Relaxed structures: P-3m1 SrMg2As2(10-11) on Fm-3m BaO(100)

4 cells of SrMg2As2(10-11) on 10 of BaO(100), with [1-210] along [01-3]; the film is strained by +4.9% and −0.9% in the plane and −0.5% along its normal. The learned potential PET-MAD placed the film on the substrate, for up to three pairs of terminations. DFT then relaxed up to 6 Å on each side of the interface, with the rest of the substrate held and the rest of the film rigid, and the same atoms of each slab alone.

The interface (48 As, 70 Ba, 48 Mg, 70 O and 24 Sr atoms), relaxed in r2SCAN+rVV10:
260
Lattice="3.9007 7.8013 0 -15.6027 7.8013 0 0 0 50.4" pbc="T T F"
Ba -3.901 3.9 6.546
Ba 0 3.9 6.546
Ba -11.703 7.8 6.546
Ba -7.802 7.8 6.546
Ba -3.901 7.8 6.546
Ba -0.001 7.8 6.546
Ba 3.9 7.8 6.546
Ba -11.703 11.701 6.546
Ba -7.802 11.701 6.546
Ba -3.901 11.701 6.546
O -1.955 1.942 6.685
O -9.757 5.843 6.685
O -5.856 5.843 6.685
O -1.955 5.843 6.685
O 1.946 5.843 6.685
O -13.657 9.743 6.685
O -9.757 9.743 6.685
O -5.856 9.743 6.685
O -1.955 9.743 6.685
O -9.757 13.644 6.685
O -0.007 0.004 9.218
O -7.809 3.905 9.218
O -3.908 3.905 9.218
O -0.007 3.905 9.218
O -11.709 7.806 9.218
O -7.809 7.806 9.218
O -3.908 7.806 9.218
O -0.007 7.806 9.218
O -11.709 11.706 9.218
O -7.809 11.706 9.218
Ba -1.947 1.954 9.276
Ba -9.749 5.855 9.276
Ba -5.848 5.855 9.276
Ba -1.947 5.855 9.276
Ba 1.953 5.855 9.276
Ba -13.649 9.755 9.276
Ba -9.749 9.755 9.276
Ba -5.848 9.755 9.276
Ba -1.947 9.755 9.276
Ba -9.749 13.656 9.276
Ba 0 0 12.056
O -1.95 1.95 12.056
Ba -7.801 3.901 12.056
Ba -3.901 3.901 12.056
Ba 0 3.901 12.056
O -9.752 5.851 12.056
O -5.851 5.851 12.056
O -1.95 5.851 12.056
O 1.95 5.851 12.056
Ba -11.702 7.801 12.056
Ba -7.801 7.801 12.056
Ba -3.901 7.801 12.056
Ba 0 7.801 12.056
O -13.652 9.752 12.056
O -9.752 9.752 12.056
O -5.851 9.752 12.056
O -1.95 9.752 12.056
Ba -11.702 11.702 12.056
Ba -7.801 11.702 12.056
O -9.752 13.652 12.056
O 0 0 14.815
Ba -1.95 1.95 14.815
O -7.801 3.901 14.815
O -3.901 3.901 14.815
O 0 3.901 14.815
Ba -9.752 5.851 14.815
Ba -5.851 5.851 14.815
Ba -1.95 5.851 14.815
Ba 1.95 5.851 14.815
O -11.702 7.801 14.815
O -7.801 7.801 14.815
O -3.901 7.801 14.815
O 0 7.801 14.815
Ba -13.652 9.752 14.815
Ba -9.752 9.752 14.815
Ba -5.851 9.752 14.815
Ba -1.95 9.752 14.815
O -11.702 11.702 14.815
O -7.801 11.702 14.815
Ba -9.752 13.652 14.815
Ba 0 0 17.573
O -1.95 1.95 17.573
Ba -7.801 3.901 17.573
Ba -3.901 3.901 17.573
Ba 0 3.901 17.573
O -9.752 5.851 17.573
O -5.851 5.851 17.573
O -1.95 5.851 17.573
O 1.95 5.851 17.573
Ba -11.702 7.801 17.573
Ba -7.801 7.801 17.573
Ba -3.901 7.801 17.573
Ba 0 7.801 17.573
O -13.652 9.752 17.573
O -9.752 9.752 17.573
O -5.851 9.752 17.573
O -1.95 9.752 17.573
Ba -11.702 11.702 17.573
Ba -7.801 11.702 17.573
O -9.752 13.652 17.573
Ba -9.715 9.816 20.243
Ba -1.927 1.885 20.3
O -0.03 3.916 20.268
Ba 1.901 5.777 20.343
Ba -9.784 5.946 20.278
O 3.828 7.662 20.344
O -3.922 7.825 20.35
O -7.79 7.922 20.342
Ba -1.929 9.678 20.328
Ba -13.739 9.761 20.256
O -11.674 11.703 20.315
Ba -9.739 13.682 20.289
O -7.709 3.931 20.375
Ba -1.955 5.718 20.436
Ba -5.837 5.939 20.379
O -0.032 7.693 20.377
O -11.617 7.936 20.361
O -7.754 11.665 20.388
O -4.068 3.842 20.46
Ba -5.797 9.813 20.475
O -13.784 9.627 22.698
O -2.011 1.776 22.767
O -9.725 6.125 22.79
O -9.525 13.848 22.781
Ba -7.825 4.384 23.004
O -2.172 5.46 23.026
Ba -11.729 11.598 22.957
Ba -3.727 7.704 23.127
Ba -11.788 7.952 23.052
Ba -11.594 15.521 23.098
Ba -3.907 3.52 23.159
Ba 0.235 7.517 23.172
Ba -8.058 8.161 23.186
Ba -7.746 11.984 23.206
O -5.488 10.117 23.313
O 1.983 5.463 23.421
O -6.144 6.398 23.358
Ba -0.181 3.599 23.453
O -1.569 9.154 23.623
O -9.7 10.199 23.628
Mg -5.091 10.21 25.242
Mg -6.277 6.411 25.339
Mg 2.151 5.167 25.359
As -6.434 3.981 26.117
Sr -1.424 8.998 26.139
As -13.106 10.23 26.11
Sr -9.904 10.564 26.133
As -11.156 13.934 26.192
As -4.422 7.931 26.317
Mg -15.085 8.676 26.425
As -1.853 2.068 26.544
As -0.076 6.028 26.545
As -8.794 7.625 26.507
Sr -3.075 5.059 26.557
Sr -11.893 6.757 26.638
As -6.922 11.586 26.595
Mg -8.574 5.106 27.31
Mg 0.271 3.587 27.438
Mg 2.025 7.309 27.463
Mg -6.707 8.973 27.457
Mg -5.948 3.909 28.731
Mg -12.7 9.86 28.738
Mg -10.822 13.621 28.778
Mg -3.947 7.838 28.866
As -3.738 5.262 29.547
As -12.537 7.248 29.534
As -1.767 9.184 29.526
As -10.525 11.107 29.527
Sr -9.341 8.038 29.746
Sr -2.516 2.26 29.754
Sr -0.585 6.2 29.794
Sr -7.391 11.912 29.766
As 0.646 3.109 30.012
As -8.145 5.018 29.991
As 2.581 7.002 30.024
As -6.201 8.918 30.051
Mg -5.957 6.38 30.77
Mg -14.733 8.331 30.77
Mg -4.006 10.281 30.77
Mg -12.783 12.231 30.77
Mg -3.294 5.064 32.146
Mg -12.071 7.014 32.146
Mg -1.344 8.965 32.146
Mg -10.121 10.915 32.146
As -3.061 2.51 32.902
As -1.111 6.411 32.902
As -9.887 8.361 32.902
As -7.937 12.262 32.902
Sr 0.096 3.358 33.141
Sr -8.681 5.308 33.141
Sr 2.046 7.258 33.141
Sr -6.73 9.209 33.141
As -5.524 6.16 33.382
As -14.301 8.111 33.382
As -3.574 10.061 33.382
As -12.35 12.011 33.382
Mg -5.292 3.61 34.14
Mg -3.341 7.51 34.14
Mg -12.118 9.461 34.14
Mg -10.168 13.361 34.14
Mg -2.629 2.294 35.516
Mg -0.679 6.194 35.516
Mg -9.456 8.145 35.516
Mg -7.505 12.045 35.516
As -0.446 3.641 36.272
As -9.222 5.591 36.272
As 1.505 7.541 36.272
As -7.272 9.492 36.272
Sr -6.065 6.438 36.511
Sr -14.842 8.389 36.511
Sr -4.115 10.339 36.511
Sr -12.892 12.289 36.511
As -4.859 3.39 36.752
As -2.909 7.29 36.752
As -11.685 9.241 36.752
As -9.735 13.142 36.752
Mg -2.676 4.74 37.51
Mg -11.453 6.69 37.51
Mg -0.726 8.641 37.51
Mg -9.503 10.591 37.51
Mg -0.014 3.424 38.886
Mg -8.791 5.374 38.886
Mg 1.936 7.325 38.886
Mg -6.84 9.275 38.886
As 0.216 0.868 39.607
As 2.167 4.769 39.607
As -6.61 6.719 39.607
As -4.659 10.62 39.607
Sr -5.411 3.675 39.871
Sr -3.461 7.576 39.871
Sr -12.237 9.526 39.871
Sr -10.287 13.427 39.871
As -2.237 4.529 40.142
As -11.013 6.479 40.142
As -0.286 8.429 40.142
As -9.063 10.38 40.142
Mg -1.985 1.967 40.89
Mg -0.035 5.868 40.89
Mg -8.811 7.818 40.89
Mg -6.861 11.719 40.89
Mg -6.1 6.461 42.184
Mg -14.876 8.412 42.184
Mg -4.149 10.362 42.184
Mg -12.926 12.312 42.184
As -5.952 3.948 43.042
As -4.001 7.849 43.042
As -12.778 9.799 43.042
As -10.827 13.7 43.042
Sr -2.844 4.832 43.23
Sr -11.62 6.782 43.23
Sr -0.893 8.733 43.23
Sr -9.67 10.683 43.23
As -1.609 1.777 43.513
As 0.341 5.678 43.513
As -8.435 7.628 43.513
As -6.485 11.529 43.513
Mg 0.567 3.127 43.889
Mg -8.209 5.077 43.889
Mg 2.518 7.027 43.889
Mg -6.259 8.978 43.889

The strained slab of P-3m1 SrMg2As2(10-11) alone (48 As, 48 Mg and 24 Sr atoms), relaxed in r2SCAN+rVV10:
120
Lattice="3.9007 7.8013 0 -15.6027 7.8013 0 0 0 32" pbc="T T F"
Mg 0.268 0.837 6.933
Mg 2.219 4.737 6.933
Mg -6.558 6.688 6.933
Mg -4.608 10.588 6.932
As -6.33 4.136 7.305
As -4.38 8.037 7.305
As -13.156 9.987 7.305
As -11.206 13.887 7.305
Sr -3.149 4.983 7.608
Sr -11.926 6.934 7.608
Sr -1.2 8.885 7.608
Sr -9.976 10.834 7.608
As -1.985 1.963 7.775
As -0.035 5.864 7.775
As -8.812 7.814 7.775
As -6.861 11.715 7.775
Mg 0.124 3.346 8.628
Mg -8.653 5.297 8.628
Mg 2.074 7.247 8.628
Mg -6.702 9.197 8.628
Mg -5.944 3.941 9.936
Mg -3.994 7.842 9.936
Mg -12.771 9.792 9.937
Mg -10.821 13.693 9.936
As -3.744 5.281 10.692
As -12.521 7.231 10.692
As -1.794 9.181 10.692
As -10.57 11.132 10.692
Sr -2.523 2.233 10.95
Sr -0.574 6.133 10.95
Sr -9.35 8.084 10.95
Sr -7.399 11.984 10.95
As 0.631 3.089 11.215
As -8.146 5.04 11.215
As 2.581 6.99 11.215
As -6.195 8.94 11.215
Mg -5.966 6.386 11.944
Mg -14.743 8.336 11.944
Mg -4.016 10.287 11.944
Mg -12.792 12.237 11.944
Mg -3.304 5.07 13.32
Mg -12.08 7.02 13.32
Mg -1.353 8.97 13.32
Mg -10.13 10.921 13.32
As -3.07 2.516 14.076
As -1.12 6.417 14.076
As -9.896 8.367 14.076
As -7.946 12.268 14.076
Sr 0.087 3.363 14.315
Sr -8.69 5.314 14.315
Sr 2.037 7.264 14.315
Sr -6.74 9.214 14.315
As -5.533 6.166 14.556
As -14.31 8.116 14.556
As -3.583 10.067 14.556
As -12.359 12.017 14.556
Mg -5.301 3.615 15.314
Mg -3.351 7.516 15.314
Mg -12.127 9.466 15.314
Mg -10.177 13.367 15.314
Mg -2.639 2.299 16.69
Mg -0.688 6.2 16.69
Mg -9.465 8.15 16.69
Mg -7.514 12.051 16.69
As -0.455 3.647 17.447
As -9.231 5.597 17.447
As 1.496 7.547 17.447
As -7.281 9.498 17.447
Sr -6.075 6.444 17.685
Sr -14.851 8.394 17.685
Sr -4.124 10.345 17.685
Sr -12.901 12.295 17.685
As -4.868 3.396 17.927
As -2.918 7.296 17.927
As -11.694 9.247 17.927
As -9.744 13.147 17.927
Mg -2.686 4.746 18.684
Mg -11.462 6.696 18.684
Mg -0.735 8.646 18.684
Mg -9.512 10.597 18.684
Mg -0.023 3.43 20.06
Mg -8.8 5.38 20.06
Mg 1.927 7.33 20.06
Mg -6.849 9.281 20.06
As 0.207 0.874 20.781
As 2.158 4.775 20.781
As -6.619 6.725 20.781
As -4.669 10.626 20.781
Sr -5.42 3.681 21.045
Sr -3.47 7.582 21.045
Sr -12.246 9.532 21.045
Sr -10.296 13.432 21.045
As -2.246 4.535 21.316
As -11.022 6.485 21.316
As -0.296 8.435 21.316
As -9.072 10.386 21.316
Mg -1.994 1.973 22.064
Mg -0.044 5.874 22.064
Mg -8.82 7.824 22.064
Mg -6.87 11.725 22.064
Mg -6.109 6.467 23.358
Mg -14.886 8.418 23.358
Mg -4.159 10.368 23.358
Mg -12.935 12.318 23.358
As -5.961 3.954 24.216
As -4.01 7.854 24.216
As -12.787 9.805 24.216
As -10.836 13.705 24.216
Sr -2.853 4.838 24.404
Sr -11.63 6.788 24.404
Sr -0.903 8.738 24.404
Sr -9.679 10.689 24.404
As -1.618 1.783 24.687
As 0.332 5.684 24.687
As -8.444 7.634 24.687
As -6.494 11.535 24.687
Mg 0.558 3.132 25.063
Mg -8.219 5.083 25.063
Mg 2.508 7.033 25.063
Mg -6.268 8.983 25.063
